Relaxed point defects in SiAlTe (R-3m)

Each is one defect in a periodic cell, named by the atoms that it adds and removes. Nearby atoms may have rearranged, and its site needn't be the most stable one. Unless it was free, the lattice is the bulk crystal's, which may come from another functional.

One Te vacancy (Al20Si20Te19), relaxed in r2SCAN+rVV10:
59
Lattice="9.9888 -3.4602 0 -13.9843 5.767 -11.8127 19.9776 6.9204 0" pbc="T T T"
Si -8.005 4.614 -11.453
Si -4.008 4.566 -11.455
Si -0.005 4.615 -11.452
Si 4.032 11.565 -11.455
Si 7.946 11.559 -11.464
Si -5.997 8.062 -11.438
Si -2.003 8.06 -11.432
Si 2.007 8.084 -11.419
Si 5.997 8.08 -11.444
Si 9.987 8.08 -11.419
Al -4.042 4.179 -9.034
Al 7.948 4.542 -9
Al -8.069 4.602 -9.02
Al -0.007 4.629 -9.018
Al 4.018 4.554 -9.005
Al 6.022 8.085 -9.013
Al 10.026 8.111 -8.987
Al 2.049 8.15 -8.986
Al 14.366 8.32 -9.037
Al 17.648 8.268 -9.036
Te 4.019 2.175 -7.774
Te -0.144 2.308 -7.769
Te -2.113 5.618 -7.772
Te 14.088 5.936 -7.771
Te 12.135 9.218 -7.765
Te 7.973 9.362 -7.762
Te 2.02 5.781 -7.734
Te 5.987 5.768 -7.717
Te 9.96 5.758 -7.72
Te 4.01 -0.018 -4.109
Te 7.989 0.012 -4.119
Te 2.004 3.478 -4.106
Te 5.99 3.462 -4.084
Te 13.999 3.474 -4.057
Te 17.957 3.454 -4.095
Te 11.988 6.902 -4.105
Te 15.951 6.923 -4.078
Te 19.975 6.919 -4.118
Te 9.987 3.445 -4.045
Al 5.993 1.149 -2.804
Al 9.986 1.12 -2.777
Al -2.009 1.163 -2.841
Al 2.006 1.158 -2.845
Al 13.987 1.158 -2.786
Al 7.982 4.614 -2.78
Al 11.99 4.613 -2.775
Al 15.998 4.629 -2.76
Al 19.973 4.604 -2.839
Al 23.94 4.618 -2.776
Si 7.975 -2.3 -0.419
Si 11.986 -2.3 -0.417
Si 5.987 1.152 -0.372
Si 13.991 1.16 -0.352
Si 19.972 4.611 -0.415
Si 9.984 1.123 -0.332
Si 21.979 1.148 -0.343
Si 17.982 1.152 -0.347
Si 16.001 4.634 -0.315
Si 23.944 4.623 -0.332
